Relaxed structures from a DFT study of an adlayer of Cp on Si-terminated CoSi2(111)

They can include metastable forms and reference structures, such as a clean host or a free molecule. Learned potentials proposed many of the starting structures, and made any amorphous part.

A slab (C30Co36H30Si72), relaxed in rev-vdW-DF2 with the first 54 atoms held:
168
Lattice="11.3475 0 0 -5.6737 9.8272 0 0 0 30" pbc="T T F"
Si 0 2.184 6
Si 3.783 2.184 6
Si 7.565 2.184 6
Si -1.891 5.46 6
Si 1.891 5.46 6
Si 5.674 5.46 6
Si -3.782 8.735 6
Si 0 8.735 6
Si 3.783 8.735 6
Co 1.891 1.092 6.772
Co 5.674 1.092 6.772
Co 9.456 1.092 6.772
Co 0 4.368 6.772
Co 3.783 4.368 6.772
Co 7.565 4.368 6.772
Co -1.891 7.643 6.772
Co 1.891 7.643 6.772
Co 5.674 7.643 6.772
Si 0 0 7.544
Si 3.783 0 7.544
Si 7.565 0 7.544
Si -1.891 3.276 7.544
Si 1.891 3.276 7.544
Si 5.674 3.276 7.544
Si -3.783 6.552 7.544
Si 0 6.552 7.544
Si 3.783 6.552 7.544
Si 1.891 1.092 9.088
Si 5.674 1.092 9.088
Si 9.456 1.092 9.088
Si 0 4.368 9.088
Si 3.783 4.368 9.088
Si 7.565 4.368 9.088
Si -1.891 7.643 9.088
Si 1.891 7.643 9.088
Si 5.674 7.643 9.088
Co 0 0 9.861
Co 3.783 0 9.861
Co 7.565 0 9.861
Co -1.891 3.276 9.861
Co 1.891 3.276 9.861
Co 5.674 3.276 9.861
Co -3.783 6.552 9.861
Co 0 6.552 9.861
Co 3.783 6.552 9.861
Si 0 2.184 10.633
Si 3.783 2.184 10.633
Si 7.565 2.184 10.633
Si -1.891 5.46 10.633
Si 1.891 5.46 10.633
Si 5.674 5.46 10.633
Si -3.782 8.735 10.633
Si 0 8.735 10.633
Si 3.783 8.735 10.633
Si 9.442 3.247 12.146
Si 1.874 3.252 12.135
Si 5.693 3.274 12.135
Si -0.017 6.527 12.135
Si 7.551 6.523 12.146
Si 3.802 6.55 12.135
Si -1.908 9.803 12.135
Si 1.91 9.826 12.135
Si 5.659 9.799 12.146
Co -0.024 2.151 13.021
Co 3.762 2.162 12.983
Co 7.558 2.167 13.044
Co -1.915 5.427 13.021
Co 1.871 5.438 12.983
Co 5.666 5.443 13.044
Co -3.806 8.702 13.021
Co -0.02 8.713 12.983
Co 3.775 8.719 13.045
Si 1.881 1.071 13.535
Si 5.674 1.087 13.491
Si -0.01 4.347 13.535
Si 3.782 4.363 13.491
Si -1.901 7.623 13.535
Si 1.891 7.638 13.491
Si 9.455 1.078 13.606
Si 7.564 4.353 13.606
Si 5.672 7.629 13.606
Si 4.517 2.618 15.175
Si 2.626 5.893 15.175
Si 0.734 9.169 15.175
Si 0.664 2.556 15.257
Si -1.228 5.831 15.257
Si -3.119 9.107 15.257
Si 8.289 2.556 15.387
Si 6.398 5.832 15.386
Si 4.507 9.108 15.386
Co 2.639 1.508 15.63
Co 6.373 1.517 15.598
Co 0.748 4.784 15.63
Co 4.482 4.793 15.598
Co -1.144 8.059 15.63
Co 2.591 8.068 15.598
Co 10.175 1.449 15.723
Co 8.284 4.725 15.722
Co 6.393 8.001 15.722
Si 4.504 0.395 16.352
Si 2.613 3.671 16.352
Si 0.722 6.947 16.351
Si 0.796 0.421 16.67
Si 8.225 0.41 16.7
Si -1.095 3.697 16.67
Si 6.333 3.686 16.699
Si -2.987 6.973 16.67
Si 4.443 6.962 16.699
H 4.003 2.238 18.248
H 2.116 5.511 18.245
H 0.218 8.789 18.248
H -0.705 2.267 18.481
H -2.602 5.541 18.482
H -4.488 8.818 18.482
C 1.106 0.101 18.557
C 7.868 0.05 18.602
C 5.978 3.328 18.601
C -0.786 3.377 18.557
C 4.089 6.603 18.601
C -2.676 6.651 18.557
H 6.619 2.428 18.688
H 4.732 5.705 18.687
H 2.834 8.977 18.688
H -0.435 6.932 18.846
H 3.344 0.392 18.858
C 4.565 2.932 18.861
H 1.452 3.669 18.859
C 2.677 6.205 18.86
C 0.781 9.483 18.861
C -1.435 7.092 19.244
H 10.342 0.168 19.345
C 2.342 0.547 19.25
H 8.451 3.441 19.344
C 0.45 3.823 19.252
H 6.565 6.726 19.358
C 0.031 0.409 19.529
C -1.861 3.682 19.528
C -3.745 6.963 19.534
C 8.171 0.953 19.754
C 6.281 4.231 19.752
C 4.39 7.506 19.753
H 7.232 4.705 19.948
H 5.34 7.981 19.95
C 6.014 0.245 20.009
H 9.123 1.425 19.951
C 4.125 3.52 20.009
C 2.235 6.792 20.008
H 5.023 0.133 20.441
H 3.134 3.407 20.443
H 1.244 6.677 20.44
C 2.016 0.983 20.496
C 0.124 4.256 20.498
C -1.751 7.529 20.492
C 7.088 1.034 20.571
C 5.198 4.31 20.571
C 3.307 7.583 20.571
C 0.576 0.908 20.669
C -1.317 4.18 20.67
C -3.191 7.46 20.672
H 2.721 1.306 21.263
H 0.827 4.578 21.265
H -1.042 7.849 21.254
H 7.029 1.614 21.492
H 5.14 4.89 21.492
H 3.247 8.162 21.492
H 0.032 1.21 21.564
H -1.862 4.48 21.565
H -3.729 7.764 21.57

A slab (C30Co36H30Si72), relaxed in rev-vdW-DF2 with the first 54 atoms held:
168
Lattice="11.3475 0 0 -5.6737 9.8272 0 0 0 30" pbc="T T F"
Si 0 2.184 6
Si 3.783 2.184 6
Si 7.565 2.184 6
Si -1.891 5.46 6
Si 1.891 5.46 6
Si 5.674 5.46 6
Si -3.782 8.735 6
Si 0 8.735 6
Si 3.783 8.735 6
Co 1.891 1.092 6.772
Co 5.674 1.092 6.772
Co 9.456 1.092 6.772
Co 0 4.368 6.772
Co 3.783 4.368 6.772
Co 7.565 4.368 6.772
Co -1.891 7.643 6.772
Co 1.891 7.643 6.772
Co 5.674 7.643 6.772
Si 0 0 7.544
Si 3.783 0 7.544
Si 7.565 0 7.544
Si -1.891 3.276 7.544
Si 1.891 3.276 7.544
Si 5.674 3.276 7.544
Si -3.783 6.552 7.544
Si 0 6.552 7.544
Si 3.783 6.552 7.544
Si 1.891 1.092 9.088
Si 5.674 1.092 9.088
Si 9.456 1.092 9.088
Si 0 4.368 9.088
Si 3.783 4.368 9.088
Si 7.565 4.368 9.088
Si -1.891 7.643 9.088
Si 1.891 7.643 9.088
Si 5.674 7.643 9.088
Co 0 0 9.861
Co 3.783 0 9.861
Co 7.565 0 9.861
Co -1.891 3.276 9.861
Co 1.891 3.276 9.861
Co 5.674 3.276 9.861
Co -3.783 6.552 9.861
Co 0 6.552 9.861
Co 3.783 6.552 9.861
Si 0 2.184 10.633
Si 3.783 2.184 10.633
Si 7.565 2.184 10.633
Si -1.891 5.46 10.633
Si 1.891 5.46 10.633
Si 5.674 5.46 10.633
Si -3.782 8.735 10.633
Si 0 8.735 10.633
Si 3.783 8.735 10.633
Si 7.581 -0.001 12.136
Si 9.438 3.247 12.146
Si 1.872 3.252 12.135
Si 5.69 3.275 12.136
Si -0.02 6.528 12.135
Si 7.547 6.523 12.146
Si 3.799 6.551 12.136
Si -1.911 9.804 12.135
Si 5.656 9.799 12.146
Co -0.027 2.151 13.02
Co 3.759 2.162 12.983
Co 7.553 2.168 13.045
Co -1.919 5.427 13.019
Co 1.867 5.438 12.983
Co 5.662 5.443 13.045
Co -3.81 8.703 13.02
Co -0.024 8.714 12.983
Co 3.771 8.719 13.045
Si 1.878 1.071 13.534
Si 5.67 1.087 13.492
Si -0.014 4.347 13.534
Si 3.778 4.363 13.492
Si -1.905 7.623 13.534
Si 1.887 7.639 13.492
Si 9.451 1.079 13.606
Si 7.56 4.354 13.606
Si 5.668 7.63 13.606
Si 4.509 2.618 15.177
Si 2.618 5.893 15.176
Si 0.727 9.169 15.176
Si 0.656 2.553 15.255
Si -1.236 5.829 15.255
Si -3.127 9.105 15.255
Si 8.28 2.556 15.388
Si 6.388 5.832 15.388
Si 4.497 9.108 15.387
Co 2.632 1.506 15.631
Co 6.365 1.516 15.601
Co 0.741 4.782 15.631
Co 4.473 4.792 15.601
Co -1.151 8.057 15.631
Co 2.582 8.068 15.601
Co 10.165 1.45 15.724
Co 8.274 4.725 15.724
Co 6.383 8.001 15.723
Si 4.495 0.394 16.353
Si 2.603 3.669 16.355
Si 0.712 6.945 16.354
Si 0.788 0.421 16.665
Si 8.216 0.411 16.704
Si -1.102 3.697 16.664
Si 6.323 3.686 16.705
Si -2.994 6.973 16.665
Si 4.433 6.962 16.704
H 3.974 2.248 18.233
H 2.088 5.526 18.231
H 0.2 8.796 18.227
H -0.698 2.278 18.483
H -2.594 5.552 18.482
H -4.493 8.825 18.483
C 7.85 0.047 18.607
C 1.082 0.107 18.553
C 5.954 3.321 18.608
C -0.81 3.387 18.552
C 4.066 6.601 18.607
C -2.702 6.66 18.553
H 6.583 2.413 18.692
H 4.698 5.695 18.692
H 2.81 8.969 18.691
H 3.306 0.441 18.897
C 4.536 2.936 18.854
H 1.407 3.744 18.916
C 2.649 6.213 18.855
H -0.483 7.012 18.912
C 0.759 9.483 18.852
H 10.301 0.144 19.288
C 2.294 0.577 19.27
H 8.403 3.403 19.267
C 0.391 3.868 19.28
H 6.512 6.68 19.273
C -1.498 7.138 19.279
C -0.019 0.4 19.498
C -1.922 3.667 19.488
C -3.812 6.942 19.491
C 8.148 0.938 19.771
C 6.256 4.212 19.77
C 4.368 7.494 19.768
C 5.986 0.234 20.002
H 9.1 1.404 19.979
C 4.092 3.518 20.003
H 7.211 4.674 19.977
C 2.206 6.793 20.005
H 5.321 7.959 19.973
H 4.991 0.121 20.426
H 3.097 3.41 20.428
H 1.211 6.681 20.431
C 1.935 1.011 20.507
C 0.016 4.295 20.516
C -1.87 7.564 20.516
C 0.492 0.912 20.649
C 7.058 1.015 20.58
C -1.426 4.181 20.645
C 5.167 4.296 20.579
C -3.312 7.454 20.648
C 3.28 7.573 20.579
H 2.616 1.349 21.288
H 0.687 4.638 21.303
H -1.197 7.905 21.302
H -0.076 1.21 21.531
H 6.994 1.586 21.506
H -2.005 4.472 21.522
H 5.105 4.869 21.504
H -3.888 7.745 21.526
H 3.218 8.145 21.505

A slab (C30Co36H30Si72), relaxed in rev-vdW-DF2 with the first 54 atoms held:
168
Lattice="11.3475 0 0 -5.6737 9.8272 0 0 0 30" pbc="T T F"
Si 0 2.184 6
Si 3.783 2.184 6
Si 7.565 2.184 6
Si -1.891 5.46 6
Si 1.891 5.46 6
Si 5.674 5.46 6
Si -3.782 8.735 6
Si 0 8.735 6
Si 3.783 8.735 6
Co 1.891 1.092 6.772
Co 5.674 1.092 6.772
Co 9.456 1.092 6.772
Co 0 4.368 6.772
Co 3.783 4.368 6.772
Co 7.565 4.368 6.772
Co -1.891 7.643 6.772
Co 1.891 7.643 6.772
Co 5.674 7.643 6.772
Si 0 0 7.544
Si 3.783 0 7.544
Si 7.565 0 7.544
Si -1.891 3.276 7.544
Si 1.891 3.276 7.544
Si 5.674 3.276 7.544
Si -3.783 6.552 7.544
Si 0 6.552 7.544
Si 3.783 6.552 7.544
Si 1.891 1.092 9.088
Si 5.674 1.092 9.088
Si 9.456 1.092 9.088
Si 0 4.368 9.088
Si 3.783 4.368 9.088
Si 7.565 4.368 9.088
Si -1.891 7.643 9.088
Si 1.891 7.643 9.088
Si 5.674 7.643 9.088
Co 0 0 9.861
Co 3.783 0 9.861
Co 7.565 0 9.861
Co -1.891 3.276 9.861
Co 1.891 3.276 9.861
Co 5.674 3.276 9.861
Co -3.783 6.552 9.861
Co 0 6.552 9.861
Co 3.783 6.552 9.861
Si 0 2.184 10.633
Si 3.783 2.184 10.633
Si 7.565 2.184 10.633
Si -1.891 5.46 10.633
Si 1.891 5.46 10.633
Si 5.674 5.46 10.633
Si -3.782 8.735 10.633
Si 0 8.735 10.633
Si 3.783 8.735 10.633
Si 9.451 3.25 12.149
Si 1.874 3.255 12.138
Si 5.698 3.269 12.132
Si -0.015 6.528 12.131
Si 7.557 6.527 12.142
Si 3.797 6.553 12.132
Si -1.907 9.805 12.131
Si 1.909 9.822 12.133
Si 5.656 9.807 12.145
Co -0.017 2.152 13.035
Co 3.769 2.16 12.986
Co 7.566 2.162 13.049
Co -1.905 5.435 13.039
Co 1.864 5.441 12.991
Co 5.675 5.443 13.028
Co -3.81 8.715 13.016
Co -0.028 8.709 13.001
Co 3.767 8.721 13.048
Si 1.883 1.084 13.546
Si 5.684 1.082 13.49
Si 3.778 4.371 13.474
Si -1.906 7.628 13.527
Si 1.891 7.635 13.499
Si 9.468 1.081 13.618
Si -0.006 4.343 13.55
Si 7.578 4.347 13.595
Si 5.669 7.635 13.582
Si 4.544 2.64 15.145
Si 2.622 5.913 15.199
Si -3.107 9.135 15.22
Si 0.771 9.148 15.178
Si 0.693 2.566 15.304
Si 6.406 5.842 15.298
Si -1.172 5.88 15.264
Si 8.332 2.559 15.375
Si 4.526 9.128 15.374
Co 2.674 1.52 15.634
Co 6.396 1.51 15.601
Co 0.762 4.791 15.619
Co 4.498 4.803 15.562
Co -1.136 8.115 15.642
Co 2.62 8.077 15.601
Co 10.22 1.464 15.739
Co 8.329 4.753 15.718
Co 6.416 8.036 15.692
Si 4.534 0.43 16.311
Si 2.646 3.695 16.322
Si 0.756 6.932 16.538
Si 6.373 3.683 16.61
Si -3.079 6.914 16.587
Si 4.497 6.938 16.628
Si 8.25 0.402 16.67
Si 0.886 0.374 16.811
Si -1.082 3.784 16.757
C -1.147 8.341 17.695
C 0.08 7.572 18.232
H -1.138 9.356 18.185
H -0.38 2.399 18.277
H 5.816 5.155 18.314
C -2.393 7.616 18.25
H 8.064 1.944 18.414
H 1.646 4.264 18.422
H 3.431 1.586 18.483
C 6.063 4.08 18.468
C 4.346 7.15 18.534
H 4.171 8.254 18.515
C 8.057 0.842 18.559
C -0.496 3.456 18.623
H -3.162 8.311 18.611
H 0.864 8.252 18.602
C 1.39 0.627 18.765
H 0.903 1.613 18.91
H 3.919 3.446 18.886
H 2.171 6.57 18.919
H 5.842 0.748 19.057
C 2.816 0.932 19.088
C 0.855 3.916 19.08
H 8.182 4.439 19.139
H 10.213 0.581 19.151
C 4.946 3.484 19.237
H 6.527 7.181 19.21
C 6.853 0.481 19.35
C 3.192 6.579 19.283
C -1.84 6.749 19.32
C -0.493 6.724 19.309
C 9.181 0.406 19.417
C 7.209 4.037 19.399
C 5.503 6.91 19.445
C -1.218 3.257 19.916
C -4.702 9.618 19.936
H 9.141 2.833 20.005
H -2.466 6.227 20.045
H 0.12 6.17 20.015
H 5.66 9.204 20.093
C 3.148 0.39 20.291
C 0.924 3.857 20.438
C 5.394 3.162 20.481
C 3.618 6.182 20.511
C 1.571 9.732 20.521
C 6.802 3.502 20.583
C 5.049 6.389 20.616
C 3.022 9.678 20.561
H 4.111 0.492 20.791
C -3.668 9.502 20.812
C -0.363 3.455 20.956
H 1.807 4.076 21.033
H 4.792 2.744 21.288
H 2.992 5.784 21.308
H 0.91 9.367 21.308
H 3.612 9.26 21.377
H 7.417 3.351 21.471
H 5.658 6.141 21.485
H -3.701 8.966 21.761
H -0.597 3.289 22.007

A slab (C30Co36H30Si72), relaxed in rev-vdW-DF2 with the first 54 atoms held:
168
Lattice="11.3475 0 0 -5.6737 9.8272 0 0 0 30" pbc="T T F"
Si 0 2.184 6
Si 3.783 2.184 6
Si 7.565 2.184 6
Si -1.891 5.46 6
Si 1.891 5.46 6
Si 5.674 5.46 6
Si -3.782 8.735 6
Si 0 8.735 6
Si 3.783 8.735 6
Co 1.891 1.092 6.772
Co 5.674 1.092 6.772
Co 9.456 1.092 6.772
Co 0 4.368 6.772
Co 3.783 4.368 6.772
Co 7.565 4.368 6.772
Co -1.891 7.643 6.772
Co 1.891 7.643 6.772
Co 5.674 7.643 6.772
Si 0 0 7.544
Si 3.783 0 7.544
Si 7.565 0 7.544
Si -1.891 3.276 7.544
Si 1.891 3.276 7.544
Si 5.674 3.276 7.544
Si -3.783 6.552 7.544
Si 0 6.552 7.544
Si 3.783 6.552 7.544
Si 1.891 1.092 9.088
Si 5.674 1.092 9.088
Si 9.456 1.092 9.088
Si 0 4.368 9.088
Si 3.783 4.368 9.088
Si 7.565 4.368 9.088
Si -1.891 7.643 9.088
Si 1.891 7.643 9.088
Si 5.674 7.643 9.088
Co 0 0 9.861
Co 3.783 0 9.861
Co 7.565 0 9.861
Co -1.891 3.276 9.861
Co 1.891 3.276 9.861
Co 5.674 3.276 9.861
Co -3.783 6.552 9.861
Co 0 6.552 9.861
Co 3.783 6.552 9.861
Si 0 2.184 10.633
Si 3.783 2.184 10.633
Si 7.565 2.184 10.633
Si -1.891 5.46 10.633
Si 1.891 5.46 10.633
Si 5.674 5.46 10.633
Si -3.782 8.735 10.633
Si 0 8.735 10.633
Si 3.783 8.735 10.633
Si 1.872 3.252 12.132
Si 5.683 3.257 12.13
Si 9.443 3.257 12.143
Si -0.021 6.539 12.136
Si 3.784 6.54 12.131
Si 7.561 6.53 12.141
Si -1.909 9.798 12.136
Si 1.9 9.816 12.136
Si 5.663 9.795 12.141
Co -0.03 2.148 13.012
Co 3.752 2.151 12.999
Co 7.554 2.159 13.036
Co 1.858 5.437 13
Co 5.663 5.432 13.018
Co -3.8 8.704 13.05
Co -0.034 8.713 13.023
Co 3.765 8.707 13.035
Co -1.911 5.447 13.051
Si 1.871 1.069 13.536
Si 5.681 1.078 13.507
Si -0.019 4.346 13.527
Si 3.776 4.36 13.486
Si 1.877 7.643 13.516
Si 9.452 1.071 13.584
Si 7.569 4.342 13.571
Si -1.896 7.64 13.583
Si 5.67 7.62 13.563
Si 0.65 2.582 15.233
Si 4.554 2.597 15.155
Si 2.625 5.922 15.179
Si 0.75 9.159 15.248
Si 6.398 5.806 15.277
Si -1.165 5.892 15.267
Si -3.077 9.147 15.275
Si 4.507 9.087 15.316
Si 8.338 2.557 15.361
Co 6.424 1.525 15.605
Co 2.626 1.568 15.649
Co 0.761 4.784 15.595
Co 4.485 4.774 15.594
Co 2.601 8.063 15.622
Co 10.215 1.442 15.686
Co 8.336 4.743 15.672
Co 6.431 7.999 15.668
Co -1.128 8.125 15.765
Si 2.626 3.711 16.275
Si 4.546 0.491 16.514
Si 0.74 0.314 16.635
Si 6.377 3.701 16.643
Si -3.089 6.853 16.611
Si 0.771 6.886 16.597
Si 4.508 6.926 16.631
Si 8.292 0.39 16.667
Si -1.101 3.774 16.72
C 2.609 1.818 17.7
C -1.098 8.046 17.81
C 3.935 1.236 18.196
H -0.265 2.484 18.2
H 2.491 2.831 18.179
C 1.502 0.938 18.335
H 1.506 4.591 18.348
H 6.082 5.314 18.322
C -2.345 7.313 18.318
H -1.089 9.015 18.314
H 4.675 2.023 18.405
C 0.134 7.322 18.365
H 4.033 8.3 18.426
H 8.28 1.854 18.467
C 6.183 4.223 18.516
C 4.364 7.237 18.53
C 8.258 0.747 18.581
C -0.484 3.509 18.587
H 0.885 8.042 18.731
H -3.066 8.056 18.697
H 0.723 1.533 18.823
H 6.044 0.659 19.04
C 0.831 4.069 19.017
H 8.366 4.266 19.05
H 4.002 3.909 19.09
H 2.309 6.41 19.065
H 6.516 7.698 19.095
H 10.428 0.4 19.226
C 2.215 0.237 19.439
C 7.044 0.408 19.366
C 3.542 0.475 19.419
C 5.045 3.787 19.365
C 7.366 4.003 19.372
C -1.805 6.487 19.429
C 3.333 6.587 19.375
C 5.568 7.272 19.403
C 9.373 0.29 19.459
C -0.455 6.525 19.473
C -1.114 3.152 19.9
H 9.286 2.65 20.015
H 4.241 0.151 20.192
H -2.433 6.009 20.181
H -3.992 9.537 20.233
H 0.135 6.111 20.282
C 1.001 3.891 20.356
C 5.526 3.364 20.568
C 6.97 3.498 20.572
C 3.859 6.348 20.607
C 5.248 6.769 20.626
C 3.184 9.611 20.614
C 1.736 9.68 20.553
C -0.208 3.326 20.903
H 1.883 4.183 20.926
H 1.059 9.341 21.339
H 4.926 3.002 21.404
H 7.617 3.233 21.409
H 3.76 9.213 21.447
H 3.334 5.911 21.457
H 5.918 6.681 21.481
H -0.368 3.054 21.947
